Relaxed surfaces of YNi3P3 (I4/mmm)

Miller indices refer to the conventional cell with roughly a = 3.8 Å, c = 27.9 Å. A slab's termination, or an adsorbate's site, needn't be the most stable one. Unless it was free, the lattice is the bulk crystal's, which may come from another functional.

A (001) slab (6 Ni, 6 P and 2 Y atoms), relaxed in r2SCAN:
14
Lattice="3.8114 0 0 0 3.8114 0 0 0 27.1022" pbc="T T F"
P 0 0 7.689
Ni 1.906 0 8.802
Ni 0 1.906 8.802
P 1.906 1.906 9.97
Y 0 0 11.182
P 1.906 1.906 12.36
Ni 1.906 0 13.551
Ni 0 1.906 13.551
P 0 0 14.742
Y 1.906 1.906 15.92
P 0 0 17.132
Ni 1.906 0 18.3
Ni 0 1.906 18.3
P 1.906 1.906 19.413

A (107) slab (24 Ni, 24 P and 8 Y atoms), relaxed in r2SCAN:
56
Lattice="3.8114 0 0 -1.9057 19.2938 0 0 0 26.6511" pbc="T T F"
Ni 1.906 18.402 8.223
P 1.906 16.217 8.307
P 1.906 0.011 8.476
Ni 0 11.092 8.845
Y 0 14.165 8.765
P 0 8.855 8.98
P 1.906 12.06 9.073
Ni 0 17.09 9.106
Y 1.906 6.848 9.608
Ni 1.906 3.727 9.742
Ni 1.906 9.787 9.771
P 1.906 1.53 9.985
P 0 4.693 10.005
Ni 1.906 15.903 10.516
Ni 0 2.448 10.704
P 1.906 13.689 10.917
Ni 0 8.533 11.234
P 0 16.679 11.305
Y 0 11.506 11.496
P 0 6.354 11.787
Ni 0 14.487 11.786
P 1.906 9.378 12.032
Ni 1.906 1.157 12.164
Y 1.906 4.201 12.433
Ni 1.906 7.168 12.624
P 0 18.306 12.701
P 0 2.042 12.946
Ni 1.906 13.234 13.135
Ni 1.906 19.143 13.516
P 1.906 11.041 13.706
P 0 14.071 13.95
Ni 0 5.915 14.027
Y 0 8.882 14.218
Ni 0 11.926 14.487
P 0 3.705 14.619
P 1.906 6.73 14.864
Ni 0 17.89 14.865
Y 1.906 1.577 15.156
P 0 15.698 15.346
Ni 1.906 4.55 15.417
P 1.906 18.688 15.734
Ni 1.906 10.635 15.947
Ni 1.906 16.474 16.135
P 1.906 8.39 16.646
P 0 11.553 16.666
Ni 0 3.296 16.88
Ni 0 9.356 16.909
Y 0 6.235 17.043
Ni 0 15.287 17.545
P 0 1.023 17.578
P 1.906 4.228 17.671
Ni 1.906 1.991 17.806
Y 0 18.212 17.886
P 0 13.072 18.175
P 1.906 16.16 18.344
Ni 1.906 13.975 18.428

A (109) slab (30 Ni, 30 P and 10 Y atoms), relaxed in r2SCAN:
70
Lattice="3.8114 0 0 -1.9057 22.1012 0 0 0 26.2544" pbc="T T F"
P 1.906 7.997 7.901
P 0 0.644 8.013
Ni 0 2.828 8.035
Ni 1.906 10.226 8.047
Y 0 5.931 8.246
P 0 15.359 8.156
Ni 0 17.543 8.329
P 1.906 3.753 8.375
P 0 11.153 8.393
Y 1.906 13.274 8.356
P 1.906 18.393 8.71
Ni 1.906 1.4 8.803
Ni 0 8.812 8.801
Ni 1.906 16.134 9.05
Ni 1.906 7.376 10.106
Ni 1.906 21.987 10.086
P 1.906 5.13 10.34
Ni 0 14.773 10.316
P 0 12.533 10.434
P 1.906 19.774 10.361
Y 0 2.899 10.736
Y 1.906 10.302 10.729
P 1.906 0.662 10.964
P 0 8.118 10.985
P 1.906 15.458 11.18
Ni 0 5.852 11.253
Ni 0 20.539 11.25
Ni 1.906 13.218 11.399
Ni 1.906 4.4 12.477
Ni 1.906 19.104 12.487
Ni 0 11.799 12.572
P 1.906 2.171 12.844
P 1.906 16.9 12.762
P 0 9.564 12.859
Y 1.906 7.344 13.111
Y 1.906 22.07 13.144
P 0 5.142 13.41
P 0 19.85 13.395
P 1.906 12.513 13.492
Ni 0 17.615 13.682
Ni 0 2.913 13.777
Ni 1.906 10.309 13.767
Ni 1.906 16.195 14.856
Ni 1.906 1.46 15.002
Ni 0 8.874 15.004
P 1.906 13.956 15.074
P 0 6.651 15.29
P 0 21.295 15.269
Y 1.906 4.414 15.519
Y 1.906 19.112 15.525
P 0 16.881 15.82
P 0 2.183 15.914
P 1.906 9.64 15.894
Ni 0 14.641 15.939
Ni 1.906 22.038 16.148
Ni 1.906 7.427 16.168
Ni 1.906 13.279 17.205
Ni 0 5.912 17.451
P 1.906 11.021 17.544
Ni 0 20.602 17.453
P 0 3.56 17.879
Ni 0 11.87 17.925
Y 1.906 16.139 17.898
P 0 18.26 17.861
Y 1.906 1.382 18.008
P 0 14.054 18.098
Ni 1.906 4.485 18.219
P 1.906 6.668 18.242
Ni 1.906 19.187 18.208
P 1.906 21.416 18.354

A (105) slab (24 Ni, 24 P and 8 Y atoms), relaxed in r2SCAN:
56
Lattice="3.8114 0 0 -1.9057 16.8846 0 0 0 27.6665" pbc="T T F"
P 0 16.344 7.661
Ni 0 0.183 8.395
Ni 0 6.435 8.425
P 1.906 7.365 8.545
Y 1.906 14.297 8.532
P 0 4.291 8.836
Ni 1.906 11.224 9.165
P 0 12.231 9.263
Y 1.906 2.278 9.498
Ni 1.906 5.267 9.491
P 1.906 9.103 9.792
Ni 0 16.206 9.944
Ni 0 10.136 10.348
P 0 0.306 10.563
P 0 14.117 10.749
Ni 0 4.293 11.067
Ni 1.906 15.076 11.439
P 1.906 5.213 11.719
Y 1.906 12.11 11.745
P 0 2.213 11.863
Ni 1.906 9.051 12.006
Ni 1.906 3.152 12.575
P 0 10.044 12.617
Y 1.906 0.156 12.79
P 1.906 7.018 12.879
Ni 0 14.027 13.011
Ni 0 7.972 13.529
P 1.906 15.008 13.698
P 0 11.987 13.968
Ni 0 2.138 14.137
Ni 1.906 12.967 14.655
P 1.906 3.092 14.787
Y 1.906 9.954 14.877
P 0 0.066 15.049
Ni 1.906 6.958 15.092
Ni 1.906 1.059 15.661
P 0 7.897 15.803
P 1.906 4.897 15.947
Y 0 14.885 15.922
Ni 0 11.918 16.227
Ni 0 5.817 16.6
P 1.906 12.878 16.917
P 0 9.804 17.104
Ni 1.906 16.859 17.318
Ni 1.906 10.788 17.722
P 1.906 1.007 17.874
Ni 1.906 4.843 18.175
Y 1.906 7.832 18.169
P 1.906 14.763 18.403
Ni 0 15.77 18.502
P 0 5.819 18.83
P 1.906 2.745 19.122
Y 0 12.698 19.134
Ni 0 3.675 19.241
Ni 0 9.927 19.271
P 1.906 10.65 20.005

A (001) slab (6 Ni, 6 P and 2 Y atoms), relaxed in RPBE:
14
Lattice="3.8691 0 0 0 3.8691 0 0 0 27.2586" pbc="T T F"
P 0 0 7.66
Ni 1.935 0 8.8
Ni 0 1.935 8.8
P 1.935 1.935 9.995
Y 0 0 11.223
P 1.935 1.935 12.416
Ni 1.935 0 13.629
Ni 0 1.935 13.629
P 0 0 14.843
Y 1.935 1.935 16.035
P 0 0 17.264
Ni 1.935 0 18.459
Ni 0 1.935 18.459
P 1.935 1.935 19.599

A (001) slab with H added as an adsorbate (1 H, 12 Ni, 12 P and 4 Y atoms), relaxed in RPBE with the first 20 atoms held:
29
Lattice="3.8691 3.8691 0 -3.8691 3.8691 0 0 0 27.2586" pbc="T T F"
P 0 0 6.41
P 0 3.869 6.41
Ni 0 1.935 7.55
Ni -1.935 3.869 7.55
Ni 1.935 3.869 7.55
Ni 0 5.804 7.55
P -1.935 1.935 8.745
P 1.935 1.935 8.745
Y 0 0 9.973
Y 0 3.869 9.973
P -1.935 1.935 11.166
P 1.935 1.935 11.166
Ni 0 1.935 12.379
Ni -1.935 3.869 12.379
Ni 1.935 3.869 12.379
Ni 0 5.804 12.379
P 0 0 13.593
P 0 3.869 13.593
Y -1.935 1.935 14.785
Y 1.935 1.935 14.785
P -0.001 0 16.025
P -0.001 3.869 16.025
Ni -0.005 1.935 17.228
Ni -1.935 3.865 17.228
Ni 1.934 3.873 17.228
Ni 0.004 5.804 17.228
P 1.934 1.935 18.394
P 1.933 5.804 18.405
H 1.935 1.935 19.824

A (001) slab with H added as an adsorbate (1 H, 12 Ni, 12 P and 4 Y atoms), relaxed in RPBE with the first 20 atoms held:
29
Lattice="3.8691 3.8691 0 -3.8691 3.8691 0 0 0 27.2586" pbc="T T F"
P 0 0 6.41
P 0 3.869 6.41
Ni 0 1.935 7.55
Ni -1.935 3.869 7.55
Ni 1.935 3.869 7.55
Ni 0 5.804 7.55
P -1.935 1.935 8.745
P 1.935 1.935 8.745
Y 0 0 9.973
Y 0 3.869 9.973
P -1.935 1.935 11.166
P 1.935 1.935 11.166
Ni 0 1.935 12.379
Ni -1.935 3.869 12.379
Ni 1.935 3.869 12.379
Ni 0 5.804 12.379
P 0 0 13.593
P 0 3.869 13.593
Y -1.935 1.935 14.785
Y 1.935 1.935 14.785
P -3.855 3.878 15.994
P 0.015 3.86 15.994
Ni -0.01 5.804 17.142
Ni -0.002 1.935 17.205
Ni -1.916 3.886 17.197
Ni 1.953 3.853 17.197
P 1.899 5.804 18.286
P -1.898 5.804 18.465
H 0.471 1.935 18.849
